Relaxed structures: Fm-3m Li2O(111) on Pnma SnSe(100)

9 cells of Li2O(111) on 4 of SnSe(100), with [1-10] along [001]; the film is strained by −1.9% and −4.8% in the plane and +1.8% along its normal. The learned potential PET-MAD placed the film on the substrate, for up to three pairs of terminations. DFT then relaxed up to 6 Å on each side of the interface, with the rest of the substrate held and the rest of the film rigid, and the same atoms of each slab alone.

The interface (126 Li, 63 O, 32 Se and 32 Sn atoms), relaxed in r2SCAN+rVV10:
253
Lattice="0 9.2161 0 -8.2244 -4.6081 0 0 0 53.76" pbc="T T F"
Sn -5.156 -0.482 6.725
Sn -1.044 -0.482 6.725
Sn -5.156 4.126 6.725
Sn -1.044 4.126 6.725
Se -7.212 -2.338 7.03
Se -7.212 2.27 7.03
Se -3.1 2.27 7.03
Se -3.1 6.878 7.03
Se -5.158 -0.033 9.428
Se -1.046 -0.033 9.428
Se -5.158 4.575 9.428
Se -1.046 4.575 9.428
Sn -7.215 -2.798 9.73
Sn -7.215 1.81 9.73
Sn -3.103 1.81 9.73
Sn -3.103 6.418 9.73
Sn -5.14 -1.739 12.489
Sn -5.14 2.869 12.489
Sn -1.028 2.869 12.489
Sn -1.028 7.477 12.489
Se -7.196 0.089 12.825
Se -3.084 0.089 12.825
Se -7.196 4.697 12.825
Se -3.084 4.697 12.825
Se -5.14 -2.216 15.214
Se -5.14 2.393 15.214
Se -1.028 2.393 15.214
Se -1.028 7.001 15.214
Sn -7.196 0.565 15.55
Sn -3.084 0.565 15.55
Sn -7.196 5.173 15.55
Sn -3.084 5.173 15.55
Sn -5.14 -0.565 18.232
Sn -1.028 -0.565 18.232
Sn -5.14 4.043 18.232
Sn -1.028 4.043 18.232
Se -7.196 -2.393 18.568
Se -7.196 2.215 18.568
Se -3.084 2.216 18.568
Se -3.084 6.824 18.568
Se -5.14 -0.089 20.957
Se -1.028 -0.089 20.957
Se -5.14 4.52 20.957
Se -1.028 4.519 20.957
Sn -7.196 -2.869 21.293
Sn -7.196 1.739 21.293
Sn -3.084 1.739 21.293
Sn -3.084 6.347 21.293
Sn -5.128 -1.815 24.032
Sn -5.126 2.816 24.017
Sn -1.027 2.78 24.04
Sn -1.026 7.44 24.014
Se -7.188 0.027 24.282
Se -3.085 0.05 24.303
Se -7.178 4.667 24.304
Se -3.069 4.651 24.298
Se -5.125 2.332 26.741
Se -1.014 6.967 26.728
Se -5.138 -2.256 26.774
Se -1.019 2.349 26.774
Sn -7.197 0.462 26.949
Sn -3.094 0.465 27.009
Sn -7.185 5.093 26.997
Sn -3.056 5.096 26.982
Li -4.682 2.691 29.612
Li -1.889 7.296 29.637
Li -7.417 -1.904 29.678
Li -4.672 -0.421 29.665
Li -1.875 1.163 29.722
Li -7.415 4.182 29.735
Li -1.896 4.195 29.702
Li -4.675 5.773 29.681
Li -7.413 1.156 29.78
O -6.499 -3.462 30.345
O -3.742 1.144 30.312
O -3.756 4.222 30.346
O -3.746 -1.93 30.359
O -6.489 -0.388 30.381
O -1.004 -0.386 30.381
O -6.497 2.677 30.397
O -1.004 2.683 30.411
O -1.008 5.747 30.379
Li -5.579 -1.926 31.035
Li -2.831 -0.4 31.007
Li -5.551 1.151 31.023
Li -0.08 1.153 31.048
Li -2.852 2.685 31.02
Li -5.566 4.21 31.025
Li -2.829 5.759 31.012
Li -0.093 4.208 31.064
Li -0.113 7.291 31.065
Li -6.501 -3.466 32.381
Li -3.758 -1.928 32.366
Li -6.498 -0.385 32.378
Li -1.027 -0.383 32.38
Li -3.756 1.141 32.375
Li -6.502 2.679 32.374
Li -1.029 2.678 32.381
Li -3.76 4.224 32.371
Li -1.03 5.749 32.385
O -5.587 -1.928 33.05
O -2.848 -0.389 33.049
O -2.852 2.68 33.05
O -5.58 1.145 33.052
O -0.102 1.145 33.06
O -5.586 4.219 33.051
O -0.105 4.218 33.063
O -2.848 5.753 33.054
O -0.109 7.289 33.059
Li -7.413 -1.926 33.725
Li -4.669 -0.393 33.724
Li -7.412 1.147 33.727
Li -1.931 1.146 33.728
Li -4.671 2.682 33.722
Li -7.413 4.215 33.726
Li -1.933 4.216 33.727
Li -4.669 5.755 33.725
Li -1.932 7.291 33.725
Li -5.602 -1.927 35.058
Li -2.86 -0.391 35.058
Li -5.602 1.145 35.058
Li -0.119 1.145 35.058
Li -2.86 2.681 35.058
Li -5.602 4.217 35.058
Li -0.119 4.217 35.058
Li -2.86 5.753 35.058
Li -0.119 7.289 35.058
O -7.424 -1.926 35.735
O -4.683 -0.39 35.735
O -7.424 1.146 35.735
O -1.941 1.146 35.735
O -4.683 2.682 35.735
O -7.424 4.218 35.735
O -1.941 4.218 35.735
O -4.683 5.754 35.735
O -1.941 7.29 35.735
Li -6.506 -3.463 36.408
Li -3.764 -1.927 36.408
Li -6.506 -0.391 36.408
Li -1.023 -0.391 36.408
Li -3.764 1.145 36.408
Li -6.506 2.682 36.408
Li -1.023 2.682 36.408
Li -3.764 4.218 36.408
Li -1.023 5.754 36.408
Li -7.429 -1.927 37.74
Li -4.688 -0.391 37.74
Li -7.429 1.145 37.74
Li -1.946 1.145 37.74
Li -4.688 2.681 37.74
Li -7.429 4.217 37.74
Li -1.946 4.217 37.74
Li -4.688 5.753 37.74
Li -1.946 7.289 37.74
O -6.51 -3.462 38.417
O -3.769 -1.926 38.417
O -6.51 -0.39 38.417
O -1.027 -0.39 38.417
O -3.769 1.146 38.417
O -6.51 2.682 38.417
O -1.027 2.682 38.417
O -3.769 4.218 38.417
O -1.027 5.754 38.417
Li -5.592 -1.927 39.091
Li -2.851 -0.391 39.091
Li -5.592 1.145 39.091
Li -0.109 1.145 39.091
Li -2.851 2.682 39.091
Li -5.592 4.218 39.091
Li -0.109 4.218 39.091
Li -2.851 5.753 39.091
Li -0.109 7.29 39.091
Li -6.515 -3.463 40.423
Li -3.774 -1.927 40.423
Li -6.515 -0.391 40.423
Li -1.032 -0.391 40.423
Li -3.774 1.145 40.423
Li -6.515 2.681 40.423
Li -1.032 2.681 40.423
Li -3.774 4.217 40.423
Li -1.032 5.753 40.423
O -5.596 -1.926 41.1
O -2.855 -0.39 41.1
O -5.596 1.146 41.1
O -0.113 1.146 41.1
O -2.855 2.682 41.1
O -5.596 4.218 41.1
O -0.113 4.218 41.1
O -2.855 5.754 41.1
O -0.113 7.29 41.1
Li -7.42 -1.927 41.773
Li -4.678 -0.391 41.773
Li -7.42 1.145 41.773
Li -1.937 1.145 41.773
Li -4.678 2.682 41.773
Li -7.42 4.218 41.773
Li -1.937 4.218 41.773
Li -4.678 5.754 41.773
Li -1.937 7.29 41.773
Li -5.606 -1.929 43.087
Li -2.865 -0.393 43.087
Li -5.606 1.143 43.087
Li -0.123 1.143 43.087
Li -2.865 2.679 43.087
Li -5.606 4.215 43.087
Li -0.123 4.215 43.087
Li -2.865 5.751 43.087
Li -0.123 7.287 43.087
O -7.427 -1.929 43.747
O -4.685 -0.393 43.747
O -7.427 1.143 43.747
O -1.944 1.143 43.747
O -4.685 2.679 43.747
O -7.427 4.216 43.747
O -1.944 4.215 43.747
O -4.685 5.752 43.747
O -1.944 7.287 43.747
Li -6.514 -3.466 44.424
Li -3.773 -1.93 44.424
Li -6.514 -0.394 44.424
Li -1.031 -0.394 44.424
Li -3.773 1.142 44.424
Li -6.514 2.678 44.424
Li -1.031 2.678 44.424
Li -3.773 4.214 44.424
Li -1.031 5.75 44.424
Li -7.441 -1.929 45.747
Li -4.7 -0.393 45.747
Li -7.441 1.143 45.747
Li -1.958 1.143 45.747
Li -4.7 2.679 45.747
Li -7.441 4.215 45.747
Li -1.958 4.215 45.747
Li -4.7 5.751 45.747
Li -1.958 7.287 45.747
O -6.524 -3.465 46.421
O -3.783 -1.929 46.421
O -6.524 -0.393 46.421
O -1.042 -0.393 46.421
O -3.783 1.143 46.421
O -6.524 2.679 46.421
O -1.042 2.679 46.421
O -3.783 4.215 46.421
O -1.042 5.751 46.421
Li -5.615 -1.931 47.076
Li -2.874 -0.394 47.076
Li -5.615 1.141 47.076
Li -0.132 1.142 47.076
Li -2.874 2.678 47.076
Li -5.615 4.213 47.076
Li -0.132 4.213 47.076
Li -2.874 5.75 47.076
Li -0.132 7.286 47.076

The strained slab of Fm-3m Li2O(111) alone (126 Li and 63 O atoms), relaxed in r2SCAN+rVV10:
189
Lattice="0 9.2161 0 -8.2244 -4.6081 0 0 0 30.72" pbc="T T F"
Li -7.4 -1.925 6.669
Li -4.659 -0.39 6.67
Li -7.401 1.147 6.671
Li -1.917 1.147 6.67
Li -4.659 2.683 6.669
Li -7.401 4.219 6.67
Li -1.917 4.219 6.67
Li -4.659 5.755 6.67
Li -1.917 7.291 6.67
O -6.489 -3.461 7.324
O -3.748 -1.925 7.324
O -6.489 -0.389 7.324
O -1.006 -0.389 7.324
O -3.748 1.147 7.323
O -6.489 2.683 7.324
O -1.006 2.683 7.324
O -3.748 4.219 7.324
O -1.006 5.755 7.324
Li -5.574 -1.925 8.002
Li -2.832 -0.389 8.001
Li -5.573 1.147 8.002
Li -0.09 1.147 8.002
Li -2.832 2.683 8.002
Li -5.573 4.219 8.002
Li -0.09 4.219 8.004
Li -2.832 5.755 8.002
Li -0.09 7.292 8.002
Li -6.502 -3.461 9.333
Li -3.76 -1.925 9.333
Li -6.502 -0.389 9.333
Li -1.02 -0.389 9.333
Li -3.76 1.147 9.333
Li -6.502 2.683 9.333
Li -1.02 2.683 9.333
Li -3.76 4.219 9.333
Li -1.019 5.756 9.332
O -5.585 -1.925 10.006
O -2.844 -0.389 10.006
O -5.585 1.147 10.006
O -0.103 1.147 10.007
O -2.844 2.683 10.006
O -5.585 4.219 10.006
O -0.103 4.219 10.006
O -2.844 5.755 10.006
O -0.103 7.291 10.006
Li -7.411 -1.925 10.681
Li -4.669 -0.389 10.682
Li -7.411 1.147 10.682
Li -1.927 1.147 10.682
Li -4.669 2.683 10.681
Li -7.41 4.219 10.682
Li -1.928 4.22 10.681
Li -4.669 5.755 10.681
Li -1.928 7.291 10.681
Li -5.598 -1.925 12.003
Li -2.856 -0.389 12.003
Li -5.598 1.147 12.003
Li -0.115 1.147 12.003
Li -2.856 2.683 12.003
Li -5.598 4.219 12.003
Li -0.115 4.219 12.003
Li -2.856 5.755 12.003
Li -0.115 7.291 12.003
O -7.42 -1.925 12.679
O -4.679 -0.389 12.679
O -7.42 1.147 12.679
O -1.937 1.147 12.679
O -4.679 2.684 12.679
O -7.42 4.22 12.679
O -1.937 4.22 12.679
O -4.679 5.756 12.679
O -1.937 7.292 12.679
Li -6.502 -3.461 13.353
Li -3.761 -1.925 13.353
Li -6.502 -0.389 13.353
Li -1.019 -0.389 13.353
Li -3.761 1.147 13.353
Li -6.502 2.683 13.353
Li -1.019 2.683 13.353
Li -3.761 4.219 13.353
Li -1.019 5.755 13.353
Li -7.426 -1.925 14.685
Li -4.684 -0.389 14.685
Li -7.426 1.147 14.685
Li -1.943 1.147 14.685
Li -4.684 2.683 14.685
Li -7.426 4.219 14.685
Li -1.943 4.219 14.685
Li -4.684 5.755 14.685
Li -1.943 7.291 14.685
O -6.506 -3.461 15.362
O -3.765 -1.925 15.362
O -6.506 -0.388 15.362
O -1.024 -0.389 15.362
O -3.765 1.147 15.362
O -6.506 2.684 15.362
O -1.024 2.684 15.362
O -3.765 4.22 15.362
O -1.024 5.756 15.362
Li -5.588 -1.925 16.035
Li -2.847 -0.389 16.035
Li -5.588 1.147 16.035
Li -0.105 1.147 16.035
Li -2.847 2.683 16.035
Li -5.588 4.219 16.035
Li -0.105 4.219 16.035
Li -2.847 5.755 16.035
Li -0.105 7.291 16.035
Li -6.512 -3.461 17.367
Li -3.77 -1.925 17.367
Li -6.512 -0.389 17.367
Li -1.029 -0.389 17.367
Li -3.77 1.147 17.367
Li -6.512 2.683 17.367
Li -1.029 2.683 17.367
Li -3.77 4.219 17.367
Li -1.029 5.755 17.367
O -5.593 -1.925 18.044
O -2.851 -0.389 18.044
O -5.593 1.147 18.044
O -0.11 1.148 18.044
O -2.851 2.684 18.044
O -5.593 4.22 18.044
O -0.11 4.22 18.044
O -2.851 5.756 18.044
O -0.11 7.292 18.044
Li -7.416 -1.925 18.718
Li -4.675 -0.389 18.718
Li -7.416 1.147 18.718
Li -1.933 1.147 18.718
Li -4.675 2.683 18.718
Li -7.416 4.219 18.718
Li -1.933 4.219 18.718
Li -4.675 5.755 18.718
Li -1.933 7.291 18.718
Li -5.603 -1.927 20.032
Li -2.861 -0.391 20.032
Li -5.603 1.145 20.032
Li -0.12 1.145 20.032
Li -2.861 2.681 20.032
Li -5.603 4.217 20.032
Li -0.12 4.217 20.032
Li -2.861 5.753 20.032
Li -0.12 7.289 20.032
O -7.423 -1.927 20.692
O -4.681 -0.391 20.692
O -7.423 1.145 20.692
O -1.94 1.145 20.692
O -4.681 2.681 20.692
O -7.423 4.217 20.692
O -1.94 4.217 20.692
O -4.681 5.753 20.692
O -1.94 7.289 20.692
Li -6.511 -3.464 21.368
Li -3.769 -1.928 21.368
Li -6.511 -0.392 21.368
Li -1.028 -0.392 21.368
Li -3.769 1.144 21.368
Li -6.511 2.68 21.368
Li -1.028 2.68 21.368
Li -3.769 4.216 21.368
Li -1.028 5.752 21.368
Li -7.438 -1.927 22.691
Li -4.696 -0.391 22.691
Li -7.438 1.145 22.691
Li -1.955 1.145 22.691
Li -4.696 2.681 22.691
Li -7.438 4.217 22.691
Li -1.955 4.217 22.691
Li -4.696 5.753 22.691
Li -1.955 7.289 22.691
O -6.521 -3.463 23.365
O -3.779 -1.927 23.365
O -6.521 -0.391 23.365
O -1.038 -0.391 23.365
O -3.779 1.145 23.365
O -6.521 2.681 23.365
O -1.038 2.681 23.365
O -3.779 4.217 23.365
O -1.038 5.753 23.365
Li -5.612 -1.929 24.02
Li -2.87 -0.393 24.02
Li -5.612 1.143 24.02
Li -0.129 1.143 24.02
Li -2.87 2.679 24.02
Li -5.612 4.215 24.02
Li -0.129 4.215 24.02
Li -2.87 5.752 24.02
Li -0.129 7.288 24.02
